Relaxed structures from a DFT study of interstitial H in amorphous In-Ga oxide (In:Ga = 1:1)

They can include metastable forms and reference structures, such as a clean host or a free molecule. Learned potentials proposed many of the starting structures, and made any amorphous part.

A periodic cell (Ga36HIn36O108, charge +1), relaxed in r2SCAN:
181
Lattice="13.1439 0 0 0 13.1439 0 0 0 13.1439" pbc="T T T"
O 12.835 4.021 0.149
O 3.785 12.841 0.143
O 5.683 7.554 0.173
In 10.483 7.456 0.256
Ga 12.76 10.009 0.394
In 2.707 10.815 0.412
O 12.706 0.909 0.528
Ga 8.009 0.376 0.611
Ga 5.359 3.54 0.556
O 9.553 5.502 0.598
In 7.411 6.407 0.654
In 8.024 10.153 0.819
O 6.922 4.424 1.03
O 12.193 6.454 1.011
O 11.388 11.438 0.957
Ga 8.297 3.215 1.072
O 8.691 8.147 1.064
O 0.904 11.277 1.312
In 0.835 2.487 1.354
O 3.314 7.675 1.368
In 11.292 4.457 1.568
O 7.345 1.746 1.671
In 3.729 0.868 1.839
O 7.966 12.073 1.782
Ga 11.994 12.965 1.849
O 4.64 2.764 2.017
O 9.831 3.09 1.992
In 5.228 8.593 1.95
O 12.456 9.068 1.981
O 4.183 10.605 2.092
O 10.378 0.456 2.614
O 1.886 1.078 2.641
O 6.867 9.71 2.638
O 1.82 3.894 2.664
O 6.765 6.927 2.662
O 12.332 2.809 2.801
O 5.334 0.38 3.054
In 12.303 7.375 3.104
In 6.128 11.656 3.067
O 4.181 5.45 3.192
O 9.598 10.021 3.166
In 0.257 10.501 3.162
Ga 6.096 2.136 3.338
In 2.739 7.067 3.267
In 8.395 8.219 3.286
Ga 10.639 2.141 3.496
O 11.603 5.322 3.491
O 12.764 12.459 3.474
Ga 3.376 3.839 3.648
O 1.979 9.295 3.611
In 9.401 12.04 3.574
O 6.782 3.909 3.651
Ga 6 5.556 3.653
O 0.868 6.48 3.846
Ga 3.563 10.297 3.835
O 4.398 8.391 3.936
O 10.334 7.461 3.99
In 0.317 4.356 4.059
In 1.281 0.255 4.438
O 4.518 2.675 4.529
O 2.63 11.771 4.635
O 9.751 3.515 4.672
Ga 10.175 5.567 4.688
O 12.624 9.215 4.735
O 8.339 5.696 4.835
O 5.111 10.822 4.845
O 7.542 12.022 4.774
O 7.334 1.819 4.853
In 10.524 9.433 5.009
Ga 7.915 3.69 5.138
O 10.891 1.278 5.197
O 2.376 4.346 5.342
O 10.482 11.526 5.341
O 5.734 6.16 5.383
O 8.274 8.69 5.356
O 12.893 3.192 5.641
In 1.38 8.955 5.58
O 2.813 7.293 5.665
Ga 4.649 7.622 5.657
Ga 7.029 0.359 5.865
In 6.893 10.214 5.886
O 2.259 1.399 5.957
Ga 4.077 1.786 6.043
Ga 11.473 12.903 6.02
O 5.181 0.324 6.218
O 0.182 12.838 6.188
O 10.799 5.266 6.383
In 7.493 6.819 6.357
In 10.981 3.009 6.483
In 3.804 11.778 6.452
Ga 2.499 5.729 6.593
O 5.906 8.43 6.713
In 1.35 3.136 6.902
O 7.27 4.215 6.936
O 2.715 9.986 6.853
O 10.734 8.836 7.028
O 0.804 8.222 7.394
O 9.227 2.282 7.531
O 7.785 13.055 7.517
O 4.033 5.827 7.571
Ga 1.043 0.224 7.744
O 4.071 2.593 7.73
O 1.133 5.116 7.658
O 5.416 11.183 7.697
O 11.037 0.041 7.828
O 7.788 10.038 7.799
Ga 12.278 8.489 7.949
In 5.345 4.293 8.031
Ga 9.209 8.953 8.044
O 8.682 7.125 8.069
O 2.895 12.961 8.14
Ga 2.367 8.865 8.338
O 0.694 1.911 8.435
In 10.581 5.53 8.361
Ga 9.344 0.536 8.454
Ga 8.211 3.472 8.471
O 11.607 3.66 8.483
Ga 6.443 12.404 8.635
In 5.854 9.383 8.702
O 4.075 8.36 8.818
O 12.091 6.838 8.924
O 0.452 12.188 9.007
Ga 3.967 1.151 9.135
O 5.803 0.824 9.319
O 5.988 6.105 9.339
O 11.994 9.647 9.333
Ga 0.618 5.8 9.355
Ga 4.003 6.577 9.423
In 11.626 11.747 9.362
O 6.675 3.366 9.517
O 9.021 4.818 9.504
O 2.037 6.986 9.477
O 9.544 11.99 9.591
Ga 12.685 2.784 9.673
O 1.782 9.722 9.826
O 9.233 9.054 9.909
O 8.954 1.532 10.059
O 3.878 4.786 10.101
In 7.862 7.08 10.087
O 6.735 11.31 10.123
In 2.195 11.68 10.053
O 0.637 4.195 10.364
Ga 8.489 10.723 10.417
O 3.041 2.021 10.474
O 6.489 8.63 10.541
O 3.912 12.738 10.626
In 11.429 8.208 10.702
O 11.988 1.392 10.77
In 6.978 1.697 10.932
In 5.774 4.711 11.049
O 9.96 6.849 11.314
O 13.122 6.911 11.342
In 1.82 8.175 11.27
Ga 10.116 1.819 11.521
O 11.018 3.555 11.497
In 2.552 3.871 11.465
O 3.846 7.484 11.482
O 11.886 11.904 11.476
In 9.357 4.814 11.665
O 7.452 5.81 11.736
O 1.461 12.828 11.707
Ga 12.903 0.248 11.946
Ga 2.94 0.814 11.92
Ga 5.257 8.818 11.944
O 3.911 10.216 11.907
In 5.398 11.835 11.896
O 5.601 2.795 12.037
H 11.783 3.632 12.149
O 8.99 10.808 12.222
O 6.858 0.132 12.336
O 8.593 2.877 12.341
O 11.394 9.129 12.551
Ga 10.433 11.854 12.586
O 2.03 5.662 12.665
O 1.215 9.476 12.7
O 9.708 0.442 12.796
Ga 0.215 5.769 12.814
O 4.519 4.941 12.855
O 2.397 2.307 13.012
O 6.217 10.19 12.976
Ga 3.694 6.532 13.122

A periodic cell (Ga36HIn36O108, charge +1), relaxed in HSE06:
181
Lattice="13.1439 0 0 0 13.1439 0 0 0 13.1439" pbc="T T T"
O 3.758 12.857 0.141
O 12.818 4.029 0.156
In 10.475 7.448 0.247
O 5.751 7.648 0.193
Ga 12.779 9.99 0.409
In 2.719 10.807 0.42
O 12.723 0.899 0.54
Ga 7.994 0.364 0.604
Ga 5.401 3.572 0.572
O 9.562 5.507 0.587
In 7.397 6.411 0.652
In 7.99 10.143 0.779
O 11.424 11.438 0.94
O 12.191 6.461 1.011
Ga 8.327 3.202 1.064
O 6.976 4.427 1.056
O 8.698 8.154 1.061
O 0.935 11.239 1.331
In 0.837 2.492 1.356
O 3.332 7.634 1.392
In 11.287 4.467 1.562
O 7.371 1.743 1.669
In 3.74 0.872 1.837
O 7.978 12.056 1.768
Ga 12.017 12.95 1.856
O 4.663 2.752 1.994
O 9.857 3.082 1.984
In 5.227 8.568 1.982
O 12.476 9.06 1.999
O 4.186 10.578 2.096
O 10.41 0.437 2.638
O 1.906 1.087 2.64
O 6.868 9.712 2.608
O 1.82 3.889 2.676
O 6.775 6.925 2.676
O 12.344 2.823 2.797
O 5.353 0.363 3.014
In 12.288 7.371 3.106
In 6.139 11.645 3.061
O 4.176 5.446 3.246
O 9.615 10.018 3.193
In 0.267 10.485 3.172
Ga 6.091 2.128 3.332
In 2.739 7.053 3.278
In 8.411 8.241 3.262
Ga 10.658 2.139 3.49
O 11.588 5.329 3.485
O 12.809 12.442 3.463
O 1.984 9.304 3.644
In 9.404 12.028 3.565
Ga 3.364 3.836 3.675
O 6.749 3.904 3.681
Ga 6.004 5.563 3.676
O 0.864 6.486 3.832
Ga 3.566 10.303 3.84
O 4.38 8.381 3.943
In 0.306 4.367 4.034
O 10.33 7.462 4.002
In 1.308 0.246 4.429
O 4.486 2.631 4.507
O 2.668 11.792 4.641
O 9.738 3.51 4.666
Ga 10.162 5.562 4.69
O 12.626 9.209 4.746
O 7.32 1.807 4.845
O 5.128 10.81 4.835
O 7.547 12.017 4.766
O 8.33 5.681 4.853
In 10.534 9.437 5.021
Ga 7.903 3.677 5.142
O 10.92 1.297 5.198
O 8.259 8.695 5.325
O 10.5 11.533 5.32
O 2.371 4.33 5.351
O 5.746 6.181 5.401
O 12.857 3.266 5.634
In 1.373 8.92 5.585
O 2.818 7.274 5.696
Ga 4.647 7.633 5.656
Ga 7.012 0.35 5.855
In 6.899 10.214 5.869
O 2.239 1.419 5.957
Ga 4.062 1.776 6.045
Ga 11.474 12.91 6.016
O 5.166 0.31 6.201
O 0.182 12.86 6.169
In 7.506 6.868 6.323
O 10.747 5.266 6.399
In 10.957 3.019 6.47
In 3.809 11.764 6.457
Ga 2.524 5.696 6.6
O 5.897 8.454 6.698
O 2.721 9.967 6.826
In 1.296 3.138 6.879
O 7.263 4.148 6.939
O 10.71 8.85 7.045
O 0.782 8.255 7.408
O 7.767 13.071 7.514
O 9.252 2.275 7.556
O 4.038 5.754 7.594
Ga 1.036 0.226 7.728
O 4.118 2.568 7.731
O 1.149 5.109 7.66
O 5.389 11.194 7.725
O 11.025 0.012 7.821
O 7.767 10.047 7.772
In 5.383 4.261 8.029
Ga 12.253 8.489 7.962
O 8.623 7.148 8.066
Ga 9.18 8.962 8.062
O 2.883 12.963 8.129
Ga 2.375 8.866 8.322
O 0.686 1.911 8.418
In 10.606 5.509 8.376
Ga 9.34 0.522 8.454
Ga 8.222 3.463 8.477
O 11.617 3.654 8.463
Ga 6.444 12.405 8.64
In 5.833 9.387 8.681
O 4.074 8.327 8.787
O 12.1 6.827 8.93
O 0.434 12.176 8.974
Ga 3.968 1.143 9.129
O 5.794 0.811 9.348
Ga 0.638 5.803 9.346
O 5.968 6.078 9.355
Ga 3.999 6.55 9.403
O 11.965 9.627 9.357
In 11.616 11.734 9.359
O 6.69 3.371 9.53
O 9.039 4.818 9.492
O 2.043 6.994 9.473
O 9.541 11.966 9.567
Ga 12.679 2.779 9.657
O 1.821 9.743 9.806
O 9.166 9.045 9.917
In 2.165 11.705 10.033
O 8.939 1.508 10.068
In 7.819 7.103 10.074
O 6.743 11.323 10.123
O 3.856 4.808 10.177
O 0.625 4.194 10.344
Ga 8.484 10.73 10.43
O 3.045 2.009 10.468
O 6.426 8.623 10.511
O 3.884 12.73 10.621
In 11.492 8.177 10.733
O 11.982 1.421 10.779
In 6.966 1.714 10.937
In 5.769 4.733 11.065
In 1.847 8.218 11.248
O 10.01 6.848 11.318
In 2.499 3.837 11.43
O 0.039 6.911 11.355
Ga 10.098 1.829 11.519
O 10.999 3.568 11.496
O 3.823 7.506 11.534
O 11.86 11.941 11.457
In 9.354 4.836 11.659
O 7.468 5.841 11.725
O 1.432 12.848 11.671
Ga 12.885 0.267 11.947
Ga 2.915 0.81 11.917
O 3.906 10.229 11.929
In 5.382 11.862 11.867
O 5.62 2.84 12.047
Ga 5.252 8.844 11.957
H 11.759 3.646 12.142
O 9.01 10.809 12.225
O 6.832 0.157 12.336
O 8.6 2.893 12.334
O 11.419 9.105 12.565
Ga 10.437 11.864 12.596
O 2.04 5.57 12.711
O 1.22 9.482 12.688
O 9.698 0.446 12.796
Ga 0.229 5.766 12.831
O 4.657 5.042 12.924
O 6.233 10.253 12.908
O 2.351 2.313 12.98
Ga 3.643 6.511 13.124

A periodic cell (Ga36In36O108), relaxed in r2SCAN:
180
Lattice="13.1439 0 0 0 13.1439 0 0 0 13.1439" pbc="T T T"
O 3.776 12.788 0.135
In 10.389 7.425 0.155
O 5.669 7.526 0.181
O 0.077 4.073 0.359
Ga 12.751 9.95 0.407
In 2.716 10.744 0.435
O 12.713 0.897 0.521
Ga 5.269 3.501 0.529
Ga 8.001 0.39 0.63
O 9.418 5.523 0.584
In 7.396 6.378 0.652
O 12.092 6.392 0.793
In 8.042 10.171 0.831
O 11.401 11.424 0.929
O 6.8 4.421 1.032
Ga 8.2 3.231 1.087
O 8.668 8.164 1.059
In 11.275 4.213 1.161
O 0.904 11.213 1.307
In 0.914 2.404 1.376
O 3.343 7.664 1.398
O 7.315 1.728 1.718
In 3.757 0.836 1.817
O 7.951 12.076 1.796
Ga 11.986 12.963 1.843
O 4.652 2.713 2.02
O 9.764 3.078 1.96
In 5.248 8.557 1.993
O 12.434 9.025 2.014
O 4.191 10.58 2.114
O 10.353 0.435 2.6
O 1.895 0.911 2.592
O 12.299 2.689 2.734
O 6.754 6.921 2.664
O 6.874 9.704 2.654
O 1.844 3.712 2.81
In 12.243 7.184 2.854
O 5.308 0.355 3.104
In 6.124 11.645 3.075
O 4.142 5.452 3.229
O 9.604 10.024 3.156
In 0.259 10.479 3.165
Ga 6.078 2.126 3.338
O 11.483 5.209 3.253
In 2.695 7.092 3.306
In 8.427 8.197 3.275
Ga 10.602 2.138 3.455
O 12.755 12.448 3.457
O 6.772 3.906 3.641
Ga 5.974 5.546 3.642
O 1.983 9.25 3.622
In 9.385 12.041 3.591
O 0.806 6.377 3.686
Ga 3.349 3.878 3.812
In 0.177 4.286 3.909
Ga 3.577 10.253 3.852
O 10.403 7.454 3.964
O 4.412 8.374 3.983
In 1.281 0.22 4.433
O 4.537 2.691 4.569
O 9.725 3.49 4.649
Ga 10.179 5.51 4.58
O 2.575 11.675 4.698
O 8.35 5.704 4.778
O 7.529 12.018 4.789
O 7.319 1.819 4.865
O 12.685 9.484 4.889
O 5.102 10.826 4.862
In 10.59 9.437 4.961
Ga 7.901 3.69 5.124
O 10.88 1.284 5.181
O 8.277 8.668 5.331
O 5.739 6.129 5.386
O 10.444 11.534 5.359
O 2.425 4.394 5.458
O 12.862 3.244 5.608
In 1.427 9.142 5.65
O 2.755 7.33 5.657
Ga 4.621 7.559 5.715
Ga 7.027 0.359 5.881
O 2.247 1.418 5.939
In 6.89 10.184 5.864
Ga 11.455 12.91 6.012
Ga 4.07 1.792 6.068
O 5.176 0.33 6.235
O 0.167 12.875 6.184
O 10.783 5.246 6.309
In 7.511 6.81 6.32
In 10.965 3.007 6.473
In 3.823 11.789 6.479
Ga 2.432 5.812 6.67
O 5.906 8.409 6.717
In 1.317 3.191 6.867
O 7.276 4.243 6.922
O 10.729 8.845 6.983
O 2.732 10.045 6.992
O 0.824 8.256 7.401
O 9.227 2.302 7.542
O 7.788 13.094 7.541
O 4.034 5.931 7.552
Ga 1.052 0.269 7.726
O 4.097 2.613 7.741
O 1.088 5.153 7.719
O 5.441 11.197 7.705
O 11.031 0.075 7.824
O 7.794 10.038 7.772
Ga 12.28 8.533 7.897
In 5.327 4.346 8.007
O 8.7 7.129 8.039
Ga 9.218 8.962 8.012
O 2.9 13.004 8.138
In 10.56 5.563 8.286
O 0.689 1.96 8.405
Ga 2.352 8.864 8.43
Ga 9.351 0.576 8.5
Ga 8.195 3.487 8.467
O 11.602 3.706 8.507
In 5.882 9.393 8.701
Ga 6.454 12.417 8.652
O 12.038 6.892 8.854
O 4.095 8.408 8.852
O 0.45 12.218 8.976
Ga 3.976 1.179 9.143
O 6.002 6.109 9.309
O 11.998 9.684 9.292
In 11.617 11.769 9.332
O 5.803 0.824 9.355
Ga 0.575 5.869 9.424
Ga 4.04 6.623 9.449
O 6.66 3.368 9.501
O 9.024 4.834 9.48
O 2.056 7.022 9.465
O 9.532 12.011 9.583
Ga 12.725 2.841 9.674
O 9.274 9.084 9.873
O 1.768 9.719 9.923
In 2.167 11.695 10.043
O 8.99 1.576 10.108
O 3.886 4.8 10.056
In 7.878 7.045 10.064
O 6.743 11.305 10.129
O 0.656 4.228 10.413
Ga 8.502 10.729 10.418
O 3.014 2.029 10.464
O 6.552 8.628 10.534
In 11.392 8.222 10.637
O 3.902 12.725 10.626
O 11.974 1.53 10.79
In 6.988 1.706 10.966
In 5.758 4.683 11.031
O 9.898 6.845 11.242
O 13.069 6.846 11.197
In 1.843 8.09 11.324
O 3.941 7.478 11.435
O 11.859 11.991 11.432
In 2.593 3.894 11.483
Ga 10.115 1.921 11.642
In 9.311 4.769 11.646
O 7.406 5.784 11.717
O 1.434 12.881 11.671
Ga 12.882 0.328 11.909
Ga 2.951 0.806 11.91
Ga 5.308 8.813 11.935
O 3.932 10.184 11.939
In 5.388 11.826 11.909
O 5.505 2.769 12
O 10.899 3.564 12.114
O 9.013 10.812 12.219
O 6.839 0.123 12.363
O 8.386 2.844 12.356
O 2.039 5.92 12.485
O 11.406 9.091 12.516
Ga 10.438 11.89 12.575
Ga 0.228 5.722 12.705
O 9.694 0.462 12.83
O 4.384 4.885 12.828
O 1.223 9.358 12.771
O 2.501 2.289 13.036
O 6.25 10.175 12.966
Ga 3.753 6.571 13.115

A periodic cell (Ga36In36O108), relaxed in HSE06:
180
Lattice="13.1439 0 0 0 13.1439 0 0 0 13.1439" pbc="T T T"
In 10.378 7.426 0.147
O 3.751 12.803 0.134
O 5.691 7.563 0.19
O 0.052 4.089 0.378
Ga 12.766 9.931 0.415
In 2.729 10.73 0.44
O 12.733 0.895 0.533
Ga 5.295 3.515 0.535
Ga 7.988 0.376 0.626
O 9.415 5.541 0.574
In 7.389 6.378 0.655
O 12.082 6.409 0.796
In 8.017 10.167 0.794
O 11.438 11.428 0.912
O 6.831 4.42 1.049
Ga 8.213 3.214 1.08
O 8.671 8.176 1.054
In 11.259 4.225 1.15
O 0.935 11.172 1.318
In 0.917 2.423 1.378
O 3.354 7.63 1.415
O 7.336 1.718 1.719
In 3.762 0.824 1.824
O 7.965 12.057 1.787
Ga 12.007 12.956 1.847
O 4.669 2.686 1.994
O 9.776 3.078 1.955
In 5.244 8.536 2.009
O 12.45 9.019 2.024
O 4.193 10.554 2.112
O 10.383 0.42 2.624
O 1.914 0.947 2.605
O 6.872 9.702 2.621
O 12.303 2.7 2.734
O 6.763 6.919 2.67
O 1.836 3.731 2.822
In 12.225 7.186 2.856
O 5.329 0.331 3.068
In 6.14 11.631 3.078
O 9.617 10.022 3.187
In 0.267 10.463 3.17
Ga 6.07 2.115 3.334
O 11.465 5.221 3.253
O 4.137 5.449 3.273
In 2.691 7.078 3.308
In 8.436 8.221 3.256
O 12.803 12.433 3.44
Ga 10.615 2.14 3.453
In 9.391 12.032 3.586
O 6.737 3.899 3.667
Ga 5.977 5.551 3.659
O 0.797 6.391 3.674
O 1.989 9.258 3.651
Ga 3.335 3.874 3.835
In 0.156 4.3 3.881
Ga 3.581 10.261 3.853
O 10.394 7.457 3.969
O 4.396 8.367 3.978
In 1.305 0.213 4.428
O 4.5 2.642 4.544
O 9.709 3.484 4.645
Ga 10.161 5.508 4.582
O 2.623 11.71 4.691
O 8.336 5.688 4.794
O 7.537 12.011 4.787
O 7.301 1.808 4.862
O 12.689 9.474 4.889
O 5.122 10.807 4.854
In 10.601 9.441 4.972
Ga 7.885 3.679 5.129
O 10.909 1.305 5.186
O 8.257 8.667 5.307
O 10.467 11.544 5.338
O 5.75 6.153 5.396
O 2.443 4.368 5.487
O 12.83 3.324 5.6
O 2.767 7.307 5.678
Ga 4.626 7.576 5.699
In 1.415 9.088 5.651
Ga 7.011 0.35 5.876
In 6.896 10.181 5.857
O 2.225 1.429 5.953
Ga 11.458 12.921 6.011
Ga 4.053 1.784 6.072
O 5.16 0.316 6.219
O 0.17 12.892 6.166
O 10.728 5.247 6.323
In 7.52 6.841 6.3
In 10.944 3.022 6.461
In 3.83 11.774 6.48
Ga 2.466 5.783 6.685
O 5.898 8.425 6.707
In 1.266 3.203 6.849
O 7.264 4.194 6.927
O 10.715 8.859 6.997
O 2.735 10.024 6.952
O 0.809 8.28 7.421
O 7.772 13.106 7.54
O 9.248 2.3 7.565
O 4.049 5.88 7.579
Ga 1.058 0.278 7.704
O 4.145 2.589 7.743
O 1.101 5.156 7.723
O 5.425 11.199 7.724
O 11.02 0.051 7.819
O 7.781 10.038 7.754
Ga 12.263 8.534 7.914
In 5.351 4.321 8.021
O 8.659 7.142 8.041
Ga 9.2 8.965 8.025
O 2.897 13.004 8.131
In 10.575 5.549 8.298
O 0.684 1.964 8.388
Ga 2.365 8.873 8.415
Ga 9.348 0.567 8.501
Ga 8.201 3.482 8.471
O 11.615 3.707 8.486
In 5.872 9.391 8.686
Ga 6.457 12.412 8.657
O 4.096 8.385 8.832
O 12.034 6.887 8.864
O 0.44 12.217 8.943
Ga 3.983 1.174 9.142
O 5.996 6.086 9.331
O 11.981 9.676 9.312
In 11.616 11.767 9.329
O 5.799 0.803 9.384
Ga 0.591 5.869 9.426
Ga 4.042 6.606 9.444
O 6.674 3.366 9.512
O 9.039 4.831 9.474
O 2.059 7.028 9.467
O 9.535 11.998 9.564
Ga 12.725 2.844 9.661
O 9.246 9.085 9.878
O 1.807 9.743 9.905
In 2.142 11.724 10.027
O 8.981 1.556 10.118
O 3.881 4.806 10.096
In 7.856 7.051 10.061
O 6.753 11.306 10.128
O 0.654 4.227 10.399
Ga 8.507 10.738 10.424
O 3.035 2.028 10.466
O 6.514 8.614 10.509
O 3.878 12.715 10.63
In 11.407 8.21 10.653
O 11.972 1.565 10.8
In 6.985 1.708 10.971
In 5.759 4.685 11.041
O 9.906 6.852 11.238
O 13.095 6.853 11.205
In 1.855 8.12 11.299
O 11.84 12.034 11.415
In 2.577 3.886 11.472
O 3.921 7.494 11.457
Ga 10.097 1.931 11.645
In 9.303 4.783 11.645
O 1.411 12.912 11.636
O 7.411 5.796 11.715
Ga 12.869 0.357 11.911
Ga 2.933 0.812 11.91
Ga 5.307 8.822 11.938
In 5.375 11.838 11.889
O 5.529 2.791 12.007
O 3.936 10.188 11.963
O 10.872 3.575 12.12
O 9.032 10.819 12.22
O 8.385 2.85 12.35
O 6.82 0.129 12.365
O 2.045 5.863 12.503
O 11.419 9.074 12.524
Ga 10.446 11.903 12.583
Ga 0.233 5.735 12.725
O 9.685 0.466 12.836
O 4.442 4.916 12.849
O 1.229 9.353 12.756
O 6.266 10.205 12.908
O 2.461 2.309 13.007
Ga 3.733 6.564 13.111

A periodic cell (Ga36HIn36O108, charge +1), relaxed in r2SCAN:
181
Lattice="13.1439 0 0 0 13.1439 0 0 0 13.1439" pbc="T T T"
In 10.32 7.351 0.12
O 3.835 12.815 0.117
O 5.658 7.529 0.182
Ga 12.612 9.863 0.326
O 0.079 4.104 0.393
In 2.874 10.746 0.417
O 12.729 0.878 0.514
Ga 5.242 3.514 0.52
Ga 8.013 0.392 0.636
O 9.378 5.474 0.577
In 7.365 6.362 0.645
O 12.054 6.419 0.799
In 8.027 10.165 0.82
O 11.562 11.424 0.87
O 6.775 4.415 1.03
O 8.644 8.148 1.047
Ga 8.184 3.235 1.095
In 11.26 4.198 1.164
In 0.909 2.397 1.358
O 3.339 7.722 1.394
O 1.355 11.458 1.613
O 7.31 1.722 1.721
In 3.793 0.868 1.798
O 7.949 12.07 1.794
H 1.491 12.412 1.872
Ga 11.933 13.022 1.851
O 4.653 2.734 2.028
O 9.75 3.065 1.969
In 5.272 8.541 2.022
O 12.571 9.049 1.981
O 4.26 10.579 2.131
O 1.874 0.759 2.491
O 10.314 0.421 2.599
O 12.287 2.648 2.723
O 6.749 6.915 2.666
O 6.901 9.702 2.661
In 12.251 7.192 2.841
O 1.845 3.572 2.873
O 5.303 0.366 3.119
O 9.652 10.019 3.128
In 6.124 11.651 3.074
O 11.488 5.197 3.244
O 4.126 5.46 3.215
In 0.26 10.49 3.197
Ga 6.09 2.133 3.344
In 2.695 7.123 3.306
In 8.44 8.194 3.263
O 12.765 12.463 3.423
Ga 10.579 2.14 3.465
O 6.787 3.913 3.629
Ga 5.962 5.54 3.639
O 0.82 6.343 3.609
O 1.988 9.265 3.64
In 9.365 12.02 3.609
Ga 3.351 3.891 3.836
In 0.173 4.266 3.899
O 10.424 7.457 3.939
Ga 3.58 10.268 3.853
O 4.418 8.375 3.997
In 1.29 0.247 4.446
O 4.565 2.722 4.583
Ga 10.191 5.507 4.576
O 9.727 3.496 4.655
O 2.563 11.682 4.713
O 8.364 5.72 4.768
O 7.526 12.017 4.793
O 7.33 1.822 4.862
O 12.687 9.456 4.881
O 5.095 10.837 4.87
In 10.586 9.428 4.969
Ga 7.903 3.697 5.12
O 10.864 1.278 5.175
O 8.29 8.682 5.317
O 5.734 6.114 5.388
O 10.46 11.527 5.355
O 2.41 4.423 5.456
O 12.862 3.228 5.604
O 2.74 7.348 5.65
Ga 4.613 7.54 5.73
In 1.438 9.175 5.675
Ga 7.034 0.366 5.884
O 2.264 1.452 5.9
In 6.88 10.181 5.863
Ga 11.45 12.916 6.016
Ga 4.088 1.803 6.066
O 5.184 0.338 6.246
O 0.168 12.899 6.186
O 10.8 5.251 6.304
In 7.516 6.819 6.303
In 10.967 3.005 6.476
In 3.817 11.8 6.493
Ga 2.406 5.838 6.67
O 5.909 8.4 6.714
In 1.322 3.201 6.862
O 7.274 4.248 6.909
O 10.727 8.828 6.986
O 2.694 10.087 7.049
O 0.826 8.247 7.406
O 9.226 2.301 7.543
O 4.014 5.963 7.546
O 7.796 13.095 7.541
Ga 1.042 0.278 7.744
O 4.094 2.635 7.735
O 1.085 5.158 7.733
O 5.441 11.195 7.703
O 11.034 0.076 7.825
O 7.792 10.034 7.768
Ga 12.281 8.518 7.896
In 5.322 4.376 7.975
O 8.692 7.124 8.034
Ga 9.211 8.956 8.01
O 2.894 13.037 8.127
In 10.552 5.555 8.28
O 0.696 1.977 8.41
Ga 9.354 0.579 8.505
Ga 8.178 3.483 8.45
O 11.597 3.705 8.509
Ga 2.326 8.872 8.471
Ga 6.457 12.42 8.642
In 5.878 9.388 8.695
O 12.035 6.878 8.866
O 4.08 8.422 8.858
O 0.452 12.229 8.994
Ga 3.978 1.2 9.133
O 5.974 6.105 9.3
O 12 9.672 9.29
In 11.616 11.753 9.312
O 5.803 0.82 9.359
Ga 0.575 5.889 9.426
O 6.644 3.368 9.487
O 9.005 4.826 9.466
Ga 4.006 6.641 9.456
O 2.033 7.054 9.504
O 9.539 12.013 9.586
Ga 12.727 2.857 9.677
O 9.281 9.085 9.872
In 7.853 7.009 10.045
O 1.735 9.725 9.968
O 9.001 1.573 10.119
O 3.847 4.826 10.062
O 6.755 11.302 10.118
In 2.167 11.698 10.061
O 0.634 4.264 10.44
Ga 8.514 10.73 10.419
O 3.018 2.046 10.463
O 6.556 8.614 10.522
In 11.335 8.203 10.602
O 3.902 12.732 10.614
O 11.987 1.541 10.796
In 6.989 1.717 10.961
In 5.725 4.673 11.012
O 9.866 6.803 11.214
O 13.049 6.921 11.243
In 1.801 8.143 11.394
O 11.869 11.987 11.408
In 2.577 3.91 11.487
O 3.91 7.516 11.452
Ga 10.127 1.909 11.648
In 9.277 4.726 11.627
O 7.378 5.761 11.71
O 1.452 12.885 11.7
Ga 12.894 0.324 11.887
Ga 2.972 0.82 11.9
Ga 5.318 8.809 11.921
O 3.949 10.193 11.88
In 5.428 11.845 11.862
O 5.489 2.771 11.998
O 10.892 3.56 12.127
O 9.025 10.825 12.23
O 6.876 0.127 12.349
O 8.382 2.82 12.367
O 2.007 6.008 12.52
O 11.29 9.05 12.495
Ga 10.461 11.891 12.56
Ga 0.207 5.75 12.722
O 4.337 4.891 12.825
O 1.176 9.584 12.809
O 9.734 0.454 12.862
O 6.245 10.182 12.944
O 2.503 2.299 13.038
Ga 3.748 6.597 13.125
